Relaxed structures from a DFT study of Rh(CH3C(O)CHC(CH2)O)(C2H4)2 adsorbed on Rh(111) precovered with 23.5 B per nm²

They can include metastable forms and reference structures, such as a clean host or a free molecule. Learned potentials proposed many of the starting structures, and made any amorphous part.

A slab (B37C9H14O2Rh101), relaxed in rev-vdW-DF2 with the first 50 atoms held:
163
Lattice="13.4753 0 0 -6.7377 11.67 0 0 0 27.5" pbc="T T F"
Rh 0 1.556 6
Rh 2.695 1.556 6
Rh 5.39 1.556 6
Rh 8.085 1.556 6
Rh 10.78 1.556 6
Rh -1.347 3.89 6
Rh 1.348 3.89 6
Rh 4.043 3.89 6
Rh 6.738 3.89 6
Rh 9.433 3.89 6
Rh -2.695 6.224 6
Rh 0 6.224 6
Rh 2.695 6.224 6
Rh 5.39 6.224 6
Rh 8.085 6.224 6
Rh -4.043 8.558 6
Rh -1.347 8.558 6
Rh 1.348 8.558 6
Rh 4.043 8.558 6
Rh 6.738 8.558 6
Rh -5.39 10.892 6
Rh -2.695 10.892 6
Rh 0 10.892 6
Rh 2.695 10.892 6
Rh 5.39 10.892 6
Rh 1.348 0.778 8.2
Rh 4.043 0.778 8.2
Rh 6.738 0.778 8.2
Rh 9.433 0.778 8.2
Rh 12.128 0.778 8.2
Rh 0 3.112 8.2
Rh 2.695 3.112 8.2
Rh 5.39 3.112 8.2
Rh 8.085 3.112 8.2
Rh 10.78 3.112 8.2
Rh -1.347 5.446 8.2
Rh 1.348 5.446 8.2
Rh 4.043 5.446 8.2
Rh 6.738 5.446 8.2
Rh 9.433 5.446 8.2
Rh -2.695 7.78 8.2
Rh 0 7.78 8.2
Rh 2.695 7.78 8.2
Rh 5.39 7.78 8.2
Rh 8.085 7.78 8.2
Rh -4.043 10.114 8.2
Rh -1.347 10.114 8.2
Rh 1.348 10.114 8.2
Rh 4.043 10.114 8.2
Rh 6.738 10.114 8.2
Rh 4.023 2.335 10.337
Rh 2.688 4.676 10.344
Rh 8.082 9.337 10.326
Rh 2.698 0.002 10.413
Rh 5.359 0.009 10.367
Rh 8.078 0.001 10.381
Rh 10.781 0.006 10.397
Rh -1.327 2.334 10.392
Rh 1.348 2.328 10.4
Rh 6.749 2.344 10.353
Rh 9.432 2.331 10.361
Rh -2.691 4.668 10.375
Rh 0.003 4.664 10.403
Rh 5.389 4.674 10.356
Rh 8.089 4.663 10.361
Rh -1.362 7.011 10.373
Rh 1.335 7.008 10.382
Rh 4.043 6.998 10.37
Rh 6.729 7.001 10.36
Rh 9.432 6.975 10.351
Rh -2.683 9.35 10.399
Rh 2.688 9.344 10.363
Rh 5.381 9.337 10.36
Rh -0.012 9.352 10.352
Rh 6.734 11.634 10.362
Rh 5.364 1.651 12.492
Rh 4.034 3.931 12.486
Rh -4.08 8.482 12.469
Rh 0.072 1.412 12.609
Rh 8.087 1.631 12.604
Rh 10.794 1.572 12.624
Rh 9.435 3.835 12.571
Rh 0.023 6.186 12.587
Rh 8.064 6.187 12.591
Rh 2.703 6.258 12.628
Rh 3.987 8.525 12.564
Rh 6.755 8.521 12.581
Rh 1.363 8.582 12.604
Rh -5.323 10.761 12.596
Rh -0.107 11.032 12.615
Rh 6.752 3.915 12.662
Rh -1.368 8.594 12.744
Rh 5.414 10.815 12.733
Rh -1.298 3.798 12.806
Rh 1.383 3.843 12.841
Rh -2.732 6.231 12.8
Rh 5.35 6.243 12.768
Rh 2.68 10.963 12.818
Rh 2.771 1.485 12.877
Rh -2.74 10.774 13.445
B -0.014 9.544 14.007
B -0.003 2.878 14.088
B 10.673 4.476 14.131
B 1.424 0.404 14.17
B 6.898 0.761 14.247
B 2.815 4.793 14.187
B 1.337 5.63 14.238
B -2.905 8.133 14.222
B 5.075 0.602 14.317
B 11.871 0.709 14.31
B 9.134 5.064 14.283
B -1.364 5.335 14.31
B 5.681 7.95 14.346
B 2.929 9.396 14.283
B 4.364 2.208 14.431
B 5.831 4.896 14.415
B -1.482 7.15 14.38
B 7.541 7.6 14.425
B 4.719 9.257 14.389
B 1.128 10.764 14.372
B 4.179 10.818 14.433
B 8.564 0.672 14.493
B 10.177 0.712 14.495
B 5.781 3.221 14.452
B 0.185 7.891 14.46
B -4.645 8.688 14.528
B 2.765 3.005 14.6
B -4.634 10.542 14.645
B 4.209 3.952 14.666
B 7.79 5.846 14.703
B 6.277 6.48 14.786
B 1.363 9.08 14.83
B -0.114 1.279 14.877
B 1.426 2.08 14.893
B -0.084 6.278 14.854
B -3.335 9.559 15.214
B 5.867 1.745 15.367
H 6.528 9.74 16.005
Rh 1.331 0.335 16.246
H -1.764 9.034 16.701
C -2.676 9.65 16.666
O 6.115 1.816 16.77
C 6.584 10.468 16.814
O 3.566 0.33 16.936
H 5.646 10.985 17.026
H -0.453 2.401 17.14
C -2.35 11.06 17.053
H 8.569 1.053 17.446
H -3.37 9.209 17.402
C 6.462 0.751 17.51
H 2.002 2.695 17.548
C -1.012 11.277 17.574
C 0.111 1.688 17.743
H -5.146 9.571 17.666
C -5.865 10.381 17.748
C 1.45 1.858 17.98
H -0.544 10.416 18.056
C 7.773 0.926 18.2
H -0.485 0.994 18.337
H -5.946 10.842 18.735
H 1.968 1.288 18.752
H 7.748 1.853 18.794
H 8.014 0.078 18.851

A slab (B37C9H14O2Rh101), relaxed in rev-vdW-DF2 with the first 50 atoms held:
163
Lattice="13.4753 0 0 -6.7377 11.67 0 0 0 27.5" pbc="T T F"
Rh 0 1.556 6
Rh 2.695 1.556 6
Rh 5.39 1.556 6
Rh 8.085 1.556 6
Rh 10.78 1.556 6
Rh -1.347 3.89 6
Rh 1.348 3.89 6
Rh 4.043 3.89 6
Rh 6.738 3.89 6
Rh 9.433 3.89 6
Rh -2.695 6.224 6
Rh 0 6.224 6
Rh 2.695 6.224 6
Rh 5.39 6.224 6
Rh 8.085 6.224 6
Rh -4.043 8.558 6
Rh -1.347 8.558 6
Rh 1.348 8.558 6
Rh 4.043 8.558 6
Rh 6.738 8.558 6
Rh -5.39 10.892 6
Rh -2.695 10.892 6
Rh 0 10.892 6
Rh 2.695 10.892 6
Rh 5.39 10.892 6
Rh 1.348 0.778 8.2
Rh 4.043 0.778 8.2
Rh 6.738 0.778 8.2
Rh 9.433 0.778 8.2
Rh 12.128 0.778 8.2
Rh 0 3.112 8.2
Rh 2.695 3.112 8.2
Rh 5.39 3.112 8.2
Rh 8.085 3.112 8.2
Rh 10.78 3.112 8.2
Rh -1.347 5.446 8.2
Rh 1.348 5.446 8.2
Rh 4.043 5.446 8.2
Rh 6.738 5.446 8.2
Rh 9.433 5.446 8.2
Rh -2.695 7.78 8.2
Rh 0 7.78 8.2
Rh 2.695 7.78 8.2
Rh 5.39 7.78 8.2
Rh 8.085 7.78 8.2
Rh -4.043 10.114 8.2
Rh -1.347 10.114 8.2
Rh 1.348 10.114 8.2
Rh 4.043 10.114 8.2
Rh 6.738 10.114 8.2
Rh 1.343 7.027 10.345
Rh 4.034 7.002 10.345
Rh -5.369 9.326 10.334
Rh 5.386 9.331 10.322
Rh -0.006 9.353 10.343
Rh 6.738 11.646 10.339
Rh 2.7 0.007 10.426
Rh 5.372 0.003 10.36
Rh 8.095 0.011 10.385
Rh 1.348 2.341 10.379
Rh 4.029 2.346 10.371
Rh 6.763 2.344 10.355
Rh 9.445 2.319 10.371
Rh 12.128 2.326 10.387
Rh -2.69 4.665 10.381
Rh -0.004 4.674 10.377
Rh 2.671 4.672 10.36
Rh 5.38 4.663 10.357
Rh 8.068 4.668 10.364
Rh -1.354 7.013 10.369
Rh 6.74 6.992 10.358
Rh 9.427 6.963 10.431
Rh -2.677 9.338 10.408
Rh 2.693 9.358 10.358
Rh 4.043 11.664 10.393
Rh 0.024 1.492 12.517
Rh 5.425 1.628 12.518
Rh 4.006 8.532 12.537
Rh 6.73 8.535 12.541
Rh 4.075 3.931 12.584
Rh 6.777 3.892 12.636
Rh 9.436 3.943 12.554
Rh 0.042 6.2 12.551
Rh 2.712 6.272 12.576
Rh 5.341 6.259 12.626
Rh -4.039 8.517 12.568
Rh 1.379 8.59 12.603
Rh -5.436 10.832 12.635
Rh 5.42 10.843 12.617
Rh -0.035 11.024 12.565
Rh 8.109 1.64 12.685
Rh 10.803 1.563 12.779
Rh -1.377 3.864 12.816
Rh -1.338 8.579 12.759
Rh 2.732 1.526 12.932
Rh 1.348 3.849 12.89
Rh -2.684 6.255 12.884
Rh -2.743 10.837 12.913
Rh 2.698 10.982 12.925
Rh 8.082 6.191 13.037
B -0.019 9.573 13.997
B 4.367 0.697 14.123
B -0.158 2.913 14.06
B 10.439 3.086 14.092
B -1.18 5.4 14.085
B 5.544 4.779 14.232
B 2.774 4.904 14.209
B 9.562 5.218 14.191
B 1.351 5.716 14.213
B 5.6 7.8 14.245
B -5.253 9.179 14.174
B 2.906 9.29 14.235
B 12.042 0.522 14.297
B 6.968 0.771 14.293
B 4.248 2.393 14.367
B 6.425 6.332 14.433
B 7.385 7.772 14.408
B 0.187 7.933 14.449
B 4.333 10.677 14.406
B 1.055 10.833 14.39
B 1.47 0.499 14.45
B -2.602 8.143 14.491
B 4.64 9.071 14.491
B -3.522 9.438 14.509
B -4.443 10.782 14.532
B 8.634 0.677 14.623
B 2.643 3.159 14.607
B 7.184 4.775 14.645
B -1.43 7.062 14.574
B 10.364 0.532 14.687
B -0.042 1.308 14.737
B 1.315 2.24 14.704
B 5.656 1.642 14.798
B 4.057 4.052 14.802
B 1.35 9.134 14.832
B 0.011 6.329 14.878
B 5.52 3.322 15.385
O 10.124 3.219 15.453
C 9.556 4.603 15.69
C 8.053 4.569 15.99
Rh 9.662 1.373 16.467
H 7.865 5.519 16.531
H 3.289 10.281 16.548
H -2.036 5.12 16.649
C 10.36 5.26 16.797
H -3.314 6.343 16.794
H -1.361 2.527 16.881
C 7.413 3.527 16.869
C 5.924 3.629 16.923
H 1.001 11.191 16.96
H 5.594 4.648 17.182
C 3.137 11.049 17.304
O 7.986 2.576 17.407
H 12.214 0.788 17.48
C 11.671 1.734 17.487
C 1.854 11.545 17.542
H 5.518 2.894 17.63
H 10.079 4.862 17.783
H 3.901 11.079 18.083
C 10.7 2.023 18.422
H 8.342 0.363 18.487
H 10.372 3.046 18.597
H 10.418 1.301 19.19

A slab (B37C9H14O2Rh101), relaxed in rev-vdW-DF2 with the first 50 atoms held:
163
Lattice="13.4753 0 0 -6.7377 11.67 0 0 0 27.5" pbc="T T F"
Rh 0 1.556 6
Rh 2.695 1.556 6
Rh 5.39 1.556 6
Rh 8.085 1.556 6
Rh 10.78 1.556 6
Rh -1.347 3.89 6
Rh 1.348 3.89 6
Rh 4.043 3.89 6
Rh 6.738 3.89 6
Rh 9.433 3.89 6
Rh -2.695 6.224 6
Rh 0 6.224 6
Rh 2.695 6.224 6
Rh 5.39 6.224 6
Rh 8.085 6.224 6
Rh -4.043 8.558 6
Rh -1.347 8.558 6
Rh 1.348 8.558 6
Rh 4.043 8.558 6
Rh 6.738 8.558 6
Rh -5.39 10.892 6
Rh -2.695 10.892 6
Rh 0 10.892 6
Rh 2.695 10.892 6
Rh 5.39 10.892 6
Rh 1.348 0.778 8.2
Rh 4.043 0.778 8.2
Rh 6.738 0.778 8.2
Rh 9.433 0.778 8.2
Rh 12.128 0.778 8.2
Rh 0 3.112 8.2
Rh 2.695 3.112 8.2
Rh 5.39 3.112 8.2
Rh 8.085 3.112 8.2
Rh 10.78 3.112 8.2
Rh -1.347 5.446 8.2
Rh 1.348 5.446 8.2
Rh 4.043 5.446 8.2
Rh 6.738 5.446 8.2
Rh 9.433 5.446 8.2
Rh -2.695 7.78 8.2
Rh 0 7.78 8.2
Rh 2.695 7.78 8.2
Rh 5.39 7.78 8.2
Rh 8.085 7.78 8.2
Rh -4.043 10.114 8.2
Rh -1.347 10.114 8.2
Rh 1.348 10.114 8.2
Rh 4.043 10.114 8.2
Rh 6.738 10.114 8.2
Rh 9.441 6.97 10.341
Rh 5.383 9.327 10.333
Rh 8.082 9.329 10.324
Rh -2.701 9.363 10.336
Rh -0.008 0.012 10.358
Rh 2.683 0.008 10.435
Rh 5.376 0.003 10.393
Rh 8.073 0.013 10.383
Rh 10.771 0.005 10.358
Rh 1.338 2.344 10.396
Rh 4.025 2.332 10.362
Rh 9.434 2.349 10.375
Rh 12.114 2.342 10.382
Rh 6.759 2.356 10.355
Rh -2.7 4.678 10.382
Rh -0.004 4.684 10.419
Rh 2.681 4.67 10.351
Rh 5.386 4.669 10.38
Rh 8.084 4.657 10.38
Rh -1.351 7.008 10.359
Rh 1.334 7.005 10.393
Rh 4.049 6.997 10.369
Rh 6.735 6.991 10.356
Rh 2.677 9.329 10.368
Rh 0.005 9.364 10.352
Rh 5.422 1.63 12.508
Rh 4.028 3.896 12.526
Rh 8.11 6.231 12.54
Rh -4.035 8.473 12.47
Rh -1.353 8.54 12.482
Rh -0.046 1.534 12.6
Rh 8.094 1.57 12.611
Rh 2.714 6.225 12.602
Rh 4.003 8.517 12.608
Rh 6.736 8.522 12.621
Rh -5.441 10.814 12.588
Rh 5.41 10.823 12.601
Rh 10.755 1.577 12.655
Rh -1.334 3.844 12.677
Rh 9.413 3.871 12.673
Rh -0.004 6.225 12.7
Rh 5.342 6.215 12.712
Rh 1.39 8.521 12.673
Rh 2.686 10.893 12.687
Rh -2.694 6.205 12.829
Rh -0.105 10.903 12.802
Rh 2.718 1.421 12.893
Rh 1.312 3.88 12.866
Rh 6.783 3.929 12.885
Rh -2.799 10.783 12.954
B 5.124 0.292 14.081
B 12.08 0.601 14.088
B 10.766 4.535 14.066
B 2.814 4.747 14.187
B 1.407 5.694 14.216
B -2.451 7.945 14.248
B 8.278 8.833 14.193
B 0.242 9.362 14.246
B 9.023 0.618 14.287
B 4.328 2.094 14.343
B -0.123 3.29 14.331
B 4.952 9.418 14.261
B 3.222 9.593 14.338
B 7.233 0.648 14.36
B 1.353 2.082 14.414
B 7.445 7.365 14.356
B -0.698 7.93 14.394
B 5.6 7.928 14.388
B -3.459 9.251 14.405
B 1.32 10.767 14.387
B 4.212 11 14.364
B 1.373 0.307 14.474
B 8.322 4.095 14.53
B 5.564 4.881 14.487
B 7.482 5.541 14.47
B -4.534 10.539 14.499
B 2.743 2.916 14.559
B 5.692 3.167 14.574
B -1.582 6.482 14.633
B 4.125 3.848 14.745
B 10.552 1.031 14.821
B -0.073 1.334 14.897
B 5.901 1.551 14.867
B 6.069 6.432 14.852
B 0.122 6.465 15.019
B 1.793 9.225 15.022
B 0.839 7.968 15.094
O 10.717 4.259 15.468
O -0.405 3.565 15.722
C 10.189 3.121 15.914
C 8.726 3.213 15.898
H 8.22 2.249 16.033
C 11.082 2.007 16.126
C -0.826 2.172 16.118
Rh -1.132 5.5 16.542
H -3.28 7.183 16.491
H 8.432 3.879 16.734
H -1.061 8.259 16.812
H 10.748 1.379 16.97
C -2.615 6.838 17.287
C -0.192 1.713 17.421
H 0.886 1.927 17.412
H -0.31 0.619 17.483
C -1.356 7.435 17.463
H 0.995 4.388 17.707
C 0.338 5.146 18.14
H -3.103 6.313 18.112
H -0.647 2.147 18.32
H 0.831 6.08 18.411
H -0.873 7.438 18.441
H -1.242 3.772 18.735
C -0.909 4.804 18.661
H -1.428 5.496 19.328

A slab (B37C9H14O2Rh101), relaxed in rev-vdW-DF2 with the first 50 atoms held:
163
Lattice="13.4753 0 0 -6.7377 11.67 0 0 0 27.5" pbc="T T F"
Rh 0 1.556 6
Rh 2.695 1.556 6
Rh 5.39 1.556 6
Rh 8.085 1.556 6
Rh 10.78 1.556 6
Rh -1.347 3.89 6
Rh 1.348 3.89 6
Rh 4.043 3.89 6
Rh 6.738 3.89 6
Rh 9.433 3.89 6
Rh -2.695 6.224 6
Rh 0 6.224 6
Rh 2.695 6.224 6
Rh 5.39 6.224 6
Rh 8.085 6.224 6
Rh -4.043 8.558 6
Rh -1.347 8.558 6
Rh 1.348 8.558 6
Rh 4.043 8.558 6
Rh 6.738 8.558 6
Rh -5.39 10.892 6
Rh -2.695 10.892 6
Rh 0 10.892 6
Rh 2.695 10.892 6
Rh 5.39 10.892 6
Rh 1.348 0.778 8.2
Rh 4.043 0.778 8.2
Rh 6.738 0.778 8.2
Rh 9.433 0.778 8.2
Rh 12.128 0.778 8.2
Rh 0 3.112 8.2
Rh 2.695 3.112 8.2
Rh 5.39 3.112 8.2
Rh 8.085 3.112 8.2
Rh 10.78 3.112 8.2
Rh -1.347 5.446 8.2
Rh 1.348 5.446 8.2
Rh 4.043 5.446 8.2
Rh 6.738 5.446 8.2
Rh 9.433 5.446 8.2
Rh -2.695 7.78 8.2
Rh 0 7.78 8.2
Rh 2.695 7.78 8.2
Rh 5.39 7.78 8.2
Rh 8.085 7.78 8.2
Rh -4.043 10.114 8.2
Rh -1.347 10.114 8.2
Rh 1.348 10.114 8.2
Rh 4.043 10.114 8.2
Rh 6.738 10.114 8.2
Rh 6.765 2.35 10.329
Rh 8.081 4.683 10.332
Rh -5.38 9.334 10.336
Rh 0.001 9.339 10.339
Rh 8.076 0.012 10.367
Rh 10.773 0.008 10.392
Rh -1.348 2.339 10.408
Rh 1.353 2.341 10.376
Rh 4.032 2.34 10.352
Rh 9.441 2.342 10.362
Rh -2.685 4.679 10.375
Rh -0.002 4.667 10.409
Rh 2.69 4.665 10.368
Rh 5.378 4.686 10.375
Rh -1.347 7 10.378
Rh 1.334 7 10.36
Rh 4.046 7.012 10.388
Rh 6.729 7.007 10.369
Rh 9.442 6.979 10.387
Rh -2.677 9.344 10.382
Rh 2.689 9.34 10.356
Rh 5.378 9.357 10.362
Rh -4.039 11.667 10.418
Rh -1.358 11.665 10.358
Rh 6.738 11.657 10.364
Rh 0.012 1.485 12.489
Rh 5.398 1.572 12.464
Rh 9.421 3.871 12.534
Rh 8.079 1.581 12.623
Rh 4.03 3.903 12.597
Rh 6.663 3.89 12.564
Rh 0.007 6.138 12.643
Rh 2.704 6.257 12.585
Rh 8.094 6.322 12.615
Rh -3.983 8.503 12.554
Rh 1.382 8.526 12.571
Rh 3.997 8.562 12.631
Rh 6.703 8.564 12.567
Rh -5.434 10.813 12.643
Rh -0.049 10.967 12.623
Rh 10.743 1.574 12.689
Rh 5.317 6.224 12.727
Rh -1.324 8.56 12.661
Rh 2.642 10.917 12.713
Rh 1.343 3.846 12.779
Rh 5.356 10.874 12.788
Rh 2.721 1.475 12.873
Rh -1.313 3.745 12.895
Rh -2.71 6.179 12.911
Rh -2.721 10.818 12.901
B 8.045 4.698 13.789
B 0.067 9.379 13.957
B 4.422 0.702 14.077
B 10.544 4.355 14.157
B 2.733 4.864 14.218
B -1.299 5.319 14.235
B -5.211 9.129 14.155
B 11.917 0.714 14.328
B 1.436 5.917 14.27
B 5.533 8.061 14.338
B 2.943 9.557 14.348
B 8.943 0.596 14.369
B 7.154 0.684 14.352
B 1.08 2.265 14.421
B -1.197 7.157 14.427
B 7.428 7.71 14.417
B -2.547 8.068 14.373
B 4.677 9.482 14.418
B 1.152 10.72 14.37
B 1.509 0.428 14.482
B 4.227 2.335 14.492
B 2.544 2.992 14.477
B 6.409 4.861 14.511
B -3.464 9.371 14.501
B -4.358 10.735 14.513
B 3.957 11.129 14.464
B 0.562 7.616 14.628
B 0.007 1.046 14.7
B 5.824 1.692 14.678
B -0.736 2.59 14.674
B 6.182 6.571 14.656
B 5.53 3.435 14.762
B 3.897 3.914 14.864
B 1.442 9.026 14.856
B 10.406 1.243 14.958
B 7.762 5.951 14.973
B -0.037 6.097 15.103
H 8.883 3.416 15.376
C 9.907 3.775 15.566
O -1.33 2.912 15.949
C 10.708 2.527 16.016
H 1.852 4.04 16.381
C 9.823 5.021 16.37
C 8.553 5.817 16.386
Rh -0.685 4.841 16.944
O -2.662 5.534 16.944
H 8.765 6.786 16.86
H 7.834 5.269 17.03
C 1.377 4.371 17.298
H -1.078 7.445 17.307
C 10.421 2.14 17.46
H 9.348 1.922 17.573
H 0.353 2.493 17.601
H 0.709 7.113 17.614
H 10.987 1.237 17.735
C -0.323 6.779 17.735
H 1.877 5.205 17.799
C 0.574 3.477 18.022
H 10.695 2.952 18.154
C -0.675 5.901 18.782
H 0.438 3.56 19.102
H -1.695 5.884 19.169
H 0.093 5.557 19.477

A slab (B37Rh100), relaxed in rev-vdW-DF2 with the first 50 atoms held:
137
Lattice="13.4753 0 0 -6.7377 11.67 0 0 0 27.5" pbc="T T F"
Rh 0 1.556 6
Rh 2.695 1.556 6
Rh 5.39 1.556 6
Rh 8.085 1.556 6
Rh 10.78 1.556 6
Rh -1.347 3.89 6
Rh 1.348 3.89 6
Rh 4.043 3.89 6
Rh 6.738 3.89 6
Rh 9.433 3.89 6
Rh -2.695 6.224 6
Rh 0 6.224 6
Rh 2.695 6.224 6
Rh 5.39 6.224 6
Rh 8.085 6.224 6
Rh -4.043 8.558 6
Rh -1.347 8.558 6
Rh 1.348 8.558 6
Rh 4.043 8.558 6
Rh 6.738 8.558 6
Rh -5.39 10.892 6
Rh -2.695 10.892 6
Rh 0 10.892 6
Rh 2.695 10.892 6
Rh 5.39 10.892 6
Rh 1.348 0.778 8.2
Rh 4.043 0.778 8.2
Rh 6.738 0.778 8.2
Rh 9.433 0.778 8.2
Rh 12.128 0.778 8.2
Rh 0 3.112 8.2
Rh 2.695 3.112 8.2
Rh 5.39 3.112 8.2
Rh 8.085 3.112 8.2
Rh 10.78 3.112 8.2
Rh -1.347 5.446 8.2
Rh 1.348 5.446 8.2
Rh 4.043 5.446 8.2
Rh 6.738 5.446 8.2
Rh 9.433 5.446 8.2
Rh -2.695 7.78 8.2
Rh 0 7.78 8.2
Rh 2.695 7.78 8.2
Rh 5.39 7.78 8.2
Rh 8.085 7.78 8.2
Rh -4.043 10.114 8.2
Rh -1.347 10.114 8.2
Rh 1.348 10.114 8.2
Rh 4.043 10.114 8.2
Rh 6.738 10.114 8.2
Rh -5.373 9.335 10.33
Rh 0 9.345 10.336
Rh 5.379 9.34 10.333
Rh 2.695 0.008 10.42
Rh 5.377 0.004 10.359
Rh 8.089 0.006 10.37
Rh 10.779 0.007 10.4
Rh -1.342 2.34 10.372
Rh 1.346 2.333 10.378
Rh 4.029 2.339 10.356
Rh 9.436 2.336 10.361
Rh 6.751 2.351 10.354
Rh -2.698 4.678 10.358
Rh 0 4.667 10.387
Rh 2.683 4.665 10.356
Rh 5.384 4.667 10.364
Rh 8.089 4.673 10.385
Rh -1.359 7.009 10.369
Rh 1.338 7.008 10.359
Rh 4.043 6.997 10.374
Rh 6.739 6.99 10.363
Rh 9.428 6.981 10.425
Rh -2.676 9.338 10.402
Rh 2.695 9.345 10.355
Rh 6.731 11.642 10.351
Rh -0.002 1.494 12.522
Rh 5.391 1.581 12.517
Rh 4.026 3.916 12.522
Rh 6.725 8.547 12.515
Rh 8.095 1.614 12.61
Rh 10.774 1.572 12.648
Rh 9.41 3.861 12.55
Rh 0.021 6.192 12.566
Rh 2.7 6.263 12.596
Rh -4.023 8.523 12.589
Rh 4.002 8.532 12.567
Rh 1.384 8.567 12.587
Rh -5.449 10.845 12.635
Rh -0.038 10.991 12.565
Rh -1.387 3.86 12.748
Rh 6.734 3.902 12.707
Rh 5.33 6.241 12.738
Rh -1.328 8.575 12.738
Rh 5.403 10.847 12.71
Rh -2.703 6.262 12.758
Rh -2.746 10.845 12.844
Rh 2.696 10.946 12.83
Rh 2.704 1.547 12.95
Rh 1.337 3.853 12.868
Rh 8.068 6.242 12.871
B -0.17 2.944 14.019
B 0.014 9.529 13.996
B 4.292 0.659 14.122
B 10.607 4.579 14.165
B 2.799 4.857 14.165
B 1.342 5.676 14.211
B 5.643 7.86 14.249
B -5.208 9.25 14.178
B 11.929 0.649 14.332
B 6.995 0.692 14.277
B -1.361 5.351 14.255
B 2.946 9.372 14.286
B 1.424 0.55 14.44
B 5.679 3.179 14.434
B 7.446 7.846 14.373
B 0.229 7.869 14.449
B 4.718 9.186 14.442
B 1.114 10.771 14.371
B 8.659 0.662 14.469
B 10.258 0.668 14.536
B 4.19 2.319 14.503
B 9.03 4.637 14.506
B 5.72 4.892 14.459
B 6.555 6.411 14.482
B -1.43 7.099 14.511
B -2.584 8.213 14.483
B -3.482 9.521 14.507
B 4.234 10.762 14.462
B -4.433 10.857 14.518
B 7.454 4.912 14.551
B -0.092 1.367 14.742
B 1.289 2.31 14.732
B 4.176 4.045 14.718
B 5.651 1.517 14.776
B 2.685 3.163 14.753
B 1.387 9.08 14.823
B -0.046 6.256 14.852
